Orthorhombic Ti6Ag5Au3 from first principles

Ti6Ag5Au3 was derived from Ti3Au4 (I4/mmm; itself a constructed crystal) by replacing 62.5% of the Au by Ag in an ordered pattern.

How was it computed?
PBEsol: plane-wave DFT (our DFT code), gave the structure
MACE-MPA-0: machine-learned potential, relaxed for itself

Computing times, on virtual CPUs of a shared AMD EPYC server
Method | k-points | One run
PBEsol (our DFT code) | 7×7×7 | 3.6 min on 2 CPUs
SCAN+rVV10 (VASP) | 7×7×7 | not given
MACE-MPA-0 | n/a | under 1 s on 1 CPU
One run is the wall time to compute the 14-atom cell from scratch, at fixed geometry with those k-points, plus any analysis of its bands, orbitals and charges, which differs between methods.

Bulk Ti6Ag5Au3 was computed with parallel spins. At its relaxed geometry under PBEsol, one antiparallel start ends within 15 meV per magnetic atom, so the true order is left open.

Where are the atoms?
The crystal is orthorhombic (Amm2). Its primitive cell in fractional coordinates:
a, b, c = 4.696, 4.696, 10.684 Å; α, β, γ = 102.7°, 90°, 90°
Ti 0 0.0008 0.0017
Ti 0.5 0.5027 0.0054
Ti 0 0.2884 0.5768
Ti 0.5 0.7884 0.5768
Ti 0.5 0.2121 0.4242
Ti 0 0.712 0.424
Ag 0 0.1426 0.2851
Ag 0.5 0.6428 0.2855
Ag 0.5 0.3588 0.7177
Ag 0 0.4299 0.8599
Ag 0.5 0.9299 0.8598
Au 0 0.8559 0.7117
Au 0.5 0.0678 0.1356
Au 0 0.5679 0.1358

What does the calculation predict?
Formation energy (eV/atom): PBEsol gives −0.216, MACE-MPA-0 gives −0.164
Spin moment per atom (μB): PBEsol gives 0.06
Volume per atom (Å³): PBEsol gives 16.42, MACE-MPA-0 gives 17.19
Bulk modulus (GPa): MACE-MPA-0 gives 126

It has no band gap in PBEsol, and the states at the Fermi level are mainly Ti d. r2SCAN in our DFT code has no result, as its electronic state failed the program's own checks. The hybrid HSE06 in our DFT code has no result, as its electronic state failed the program's own checks.

What is known of its stability?
At 0 K, MACE-MPA-0 finds no imaginary vibration in a supercell of 56 atoms. Its PBEsol energy of mixing from Ti3Au4 and Ti3Ag4 in the I4/mmm structure is −11 meV/atom.